Relaxed structures: P21/c ZrO2(11-1) on P2/c LuTaO4(11-1)

1 cell of ZrO2(11-1) on 1 of LuTaO4(11-1), with [101] along [101]; the film is strained by +2.6% and −1.5% in the plane and −0.2% along its normal. The learned potential PET-MAD placed the film on the substrate, for up to three pairs of terminations. DFT then relaxed up to 6 Å on each side of the interface, with the rest of the substrate held and the rest of the film rigid, and the same atoms of each slab alone.

The interface (12 Lu, 96 O, 12 Ta and 24 Zr atoms), relaxed in r2SCAN+rVV10:
144
Lattice="6.8425 0 0 3.2964 6.5736 0 0 0 50.4" pbc="T T F"
O 7.756 4.821 6.805
O 6.68 1.027 7.089
O 4.662 5.218 7.181
O 2.684 1.464 7.5
Ta 6.413 4.192 7.92
Ta 1.233 0.35 8.027
Lu 4.726 0.646 7.95
O 4.979 2.845 7.954
Lu 2.923 3.731 8.009
O 7.727 3.224 8.871
O 6.367 5.774 8.973
O 9.618 5.775 8.988
O 1.151 0.758 10.003
O 4.707 0.945 10.146
O 3.204 3.273 10.192
O 5.945 3.728 10.812
Ta 9.62 6.276 10.891
Lu 7.992 2.808 11.008
Lu 6.19 5.98 11.156
Ta 4.574 2.559 11.252
O 8.245 5.093 11.328
O 4.158 5.496 11.894
O 6.218 1.354 12.027
O 2.897 1.419 12.12
O 4.445 3.03 13.162
O 7.967 3.095 13.254
O 6.454 5.5 13.367
Ta 2.784 1.896 14.03
O 9.254 5.914 13.955
Lu 4.433 5.044 14.128
Lu 6.206 1.587 14.248
Ta 7.854 4.735 14.346
O 1.384 0.717 14.421
O 4.185 1.131 15.01
O 2.672 3.535 15.122
O 6.194 3.601 15.215
O 7.741 5.212 16.257
O 4.421 5.277 16.35
O 6.454 1.108 16.462
O 2.412 1.522 17.05
Ta 6.081 4.078 17.126
Lu 4.433 0.652 17.224
Lu 2.66 3.768 17.344
Ta 1.011 0.343 17.442
O 4.681 2.898 17.517
O 7.481 3.313 18.105
O 5.968 5.717 18.217
O 9.49 5.782 18.31
O 0.922 0.817 19.35
O 4.393 0.88 19.456
O 2.894 3.287 19.545
O 5.691 3.713 20.19
Ta 9.379 6.258 20.212
Lu 7.721 2.836 20.325
Lu 5.959 6 20.428
Ta 4.267 2.527 20.55
O 7.987 5.082 20.61
O 3.93 5.488 21.184
O 6.002 1.362 21.258
O 2.668 1.407 21.459
O 4.147 3.023 22.461
O 7.812 3.12 22.591
O 6.254 5.535 22.596
O 9.052 5.888 23.26
O 1.075 0.678 23.443
Lu 6.036 1.677 23.393
Lu 4.238 5.039 23.371
Ta 2.537 1.873 23.467
Ta 7.602 4.768 23.604
O 4.142 1.02 24.107
O 5.889 3.704 24.325
O 2.52 3.626 24.489
O 2.244 1.255 25.481
O 7.518 5.174 25.602
O 6.148 1.585 25.759
O 4.355 5.272 26.005
Zr 4.169 0.753 26.2
Zr 5.892 3.645 26.386
Zr 2.565 4.258 26.558
O 4.032 2.765 26.678
Zr 0.883 0.671 26.825
O 7.839 2.998 27.183
O 9.117 6.212 27.377
O 2.826 0.183 27.698
O 5.732 3.536 28.475
O 2.813 4.101 28.793
O 0.689 0.978 28.942
Zr 7.679 3.201 29.329
O 7.446 5.222 29.602
Zr 9.34 6.12 29.588
Zr 2.742 0.194 29.737
O 4.675 1.15 29.71
Zr 4.392 3.178 29.986
O 4.532 5.393 30.344
O 2.436 2.196 30.495
O 6.375 3.035 30.904
O 9.175 5.703 31.587
O 6.277 6.534 31.983
O 4.155 3.367 32.148
Zr 4.323 5.58 32.487
O 0.729 1.053 32.623
Zr 2.666 1.959 32.756
Zr 6.207 2.621 32.895
O 8.146 3.528 33.032
Zr 7.847 5.572 33.164
O 4.72 1.212 33.503
O 5.893 4.623 33.668
O 2.995 5.455 34.066
O 2.499 1.548 34.749
O 6.444 2.38 35.144
O 7.618 5.787 35.309
Zr 4.489 1.426 35.648
O 4.191 3.472 35.784
Zr 6.129 4.378 35.917
Zr 2.827 5.04 36.056
O 4.766 5.947 36.193
Zr 1.17 1.418 36.326
O 8.183 3.631 36.665
O 6.059 0.469 36.83
O 3.162 1.3 37.227
O 5.961 3.968 37.91
O 3.064 4.799 38.305
O 0.943 1.646 38.464
Zr 7.956 3.846 38.795
O 7.651 5.878 38.911
Zr 6.296 0.243 39.067
Zr 2.986 0.844 39.237
O 4.923 1.796 39.35
Zr 4.635 3.863 39.475
O 4.779 6.054 39.823
O 2.679 2.9 40.013
O 6.645 3.651 40.404
O 9.389 6.363 41.041
O 3.216 0.659 41.409
O 4.405 4.093 41.582
Zr 2.98 2.631 42.099
Zr 4.554 6.237 42.105
O 1.039 1.732 42.327
Zr 6.446 3.333 42.363
O 8.446 4.123 42.619
Zr 8.223 6.265 42.654
O 4.842 1.952 42.99
O 6.23 5.287 43.072
O 3.147 6.164 43.533

The slab of P2/c LuTaO4(11-1) alone (12 Lu, 48 O and 12 Ta atoms), relaxed in r2SCAN+rVV10:
72
Lattice="6.8425 0 0 3.2964 6.5736 0 0 0 32" pbc="T T F"
O 7.756 4.821 7.063
O 6.68 1.027 7.347
O 4.662 5.218 7.439
O 2.684 1.464 7.758
Lu 4.726 0.646 8.209
O 4.979 2.845 8.212
Ta 6.413 4.192 8.178
Ta 1.233 0.35 8.285
Lu 2.923 3.731 8.268
O 7.727 3.224 9.129
O 6.367 5.774 9.231
O 9.618 5.775 9.246
O 1.151 0.758 10.261
O 4.707 0.945 10.404
O 3.204 3.273 10.45
O 5.945 3.728 11.07
Ta 9.62 6.276 11.149
Lu 7.992 2.808 11.266
Lu 6.19 5.98 11.414
Ta 4.574 2.559 11.511
O 8.245 5.093 11.586
O 4.158 5.496 12.152
O 6.218 1.354 12.285
O 2.897 1.419 12.378
O 4.445 3.03 13.42
O 7.967 3.095 13.513
O 6.454 5.5 13.625
O 9.254 5.914 14.213
Ta 2.784 1.896 14.289
Lu 4.433 5.044 14.386
Lu 6.206 1.587 14.507
Ta 7.854 4.735 14.604
O 1.384 0.717 14.68
O 4.185 1.131 15.268
O 2.672 3.535 15.38
O 6.194 3.601 15.473
O 7.741 5.212 16.515
O 4.421 5.277 16.608
O 6.454 1.108 16.72
O 2.412 1.522 17.308
Ta 6.081 4.078 17.384
Lu 4.433 0.652 17.482
Lu 2.66 3.768 17.602
Ta 1.011 0.343 17.7
O 4.681 2.898 17.775
O 7.481 3.313 18.363
O 5.968 5.717 18.476
O 9.49 5.782 18.568
O 0.917 0.801 19.62
O 4.399 0.883 19.719
O 2.919 3.319 19.817
O 5.702 3.722 20.391
Ta 9.352 6.249 20.475
Lu 7.742 2.827 20.557
Lu 5.936 6.009 20.703
Ta 4.313 2.549 20.819
O 7.977 5.077 20.92
O 3.893 5.526 21.519
O 5.941 1.301 21.569
O 2.628 1.485 21.697
O 4.322 3.041 22.722
O 7.54 3.034 22.723
O 6.178 5.593 22.821
Lu 5.917 1.604 23.734
Ta 2.563 1.89 23.661
Lu 4.163 5.092 23.67
O 8.963 5.984 23.717
Ta 7.515 4.63 23.757
O 1.099 0.778 24.182
O 2.43 3.608 24.481
O 3.963 1.213 24.589
O 6.177 3.996 24.871

The strained slab of P21/c ZrO2(11-1) alone (48 O and 24 Zr atoms), relaxed in r2SCAN+rVV10:
72
Lattice="6.8425 0 0 3.2964 6.5736 0 0 0 32" pbc="T T F"
O 2.358 0.831 6.884
O 6.121 1.712 7.332
O 7.509 5.063 7.427
Zr 4.139 0.733 7.757
O 3.906 2.88 7.788
Zr 5.901 3.669 8.042
O 4.465 5.267 8.087
Zr 0.964 0.77 8.301
Zr 2.531 4.372 8.305
O 7.936 2.915 8.822
O 9.14 6.352 9.003
O 2.96 0.648 9.37
O 5.699 3.347 10.002
O 2.823 4.104 10.387
O 0.73 0.955 10.598
Zr 7.713 3.137 10.933
O 7.419 5.207 11.053
Zr 9.359 6.164 11.17
Zr 2.758 0.188 11.341
O 4.7 1.125 11.494
Zr 4.393 3.16 11.61
O 4.562 5.354 11.935
O 2.451 2.227 12.107
O 6.385 3.032 12.496
O 9.185 5.699 13.179
O 6.287 6.53 13.574
O 4.165 3.364 13.739
Zr 4.333 5.577 14.078
O 0.739 1.049 14.214
Zr 2.676 1.955 14.347
Zr 6.217 2.618 14.486
O 8.156 3.524 14.623
Zr 7.857 5.568 14.756
O 4.73 1.208 15.095
O 5.903 4.619 15.26
O 3.005 5.451 15.657
O 2.509 1.545 16.34
O 6.454 2.376 16.735
O 7.628 5.783 16.9
Zr 4.499 1.423 17.239
O 4.201 3.468 17.375
Zr 6.139 4.375 17.508
Zr 2.837 5.037 17.647
O 4.776 5.944 17.784
Zr 1.18 1.414 17.917
O 8.193 3.627 18.256
O 6.069 0.465 18.421
O 3.172 1.297 18.818
O 5.971 3.964 19.501
O 3.074 4.796 19.896
O 0.954 1.643 20.055
Zr 7.966 3.843 20.386
O 7.66 5.875 20.502
Zr 6.306 0.24 20.658
Zr 2.996 0.84 20.828
O 4.933 1.793 20.941
Zr 4.645 3.86 21.066
O 4.789 6.051 21.414
O 2.688 2.896 21.604
O 6.655 3.648 21.995
O 9.399 6.36 22.632
O 3.226 0.656 23
O 4.415 4.09 23.173
Zr 2.99 2.627 23.69
Zr 4.564 6.233 23.697
O 1.049 1.729 23.918
Zr 6.456 3.33 23.954
O 8.456 4.119 24.21
Zr 8.233 6.261 24.246
O 4.852 1.948 24.582
O 6.24 5.284 24.663
O 3.158 6.161 25.125
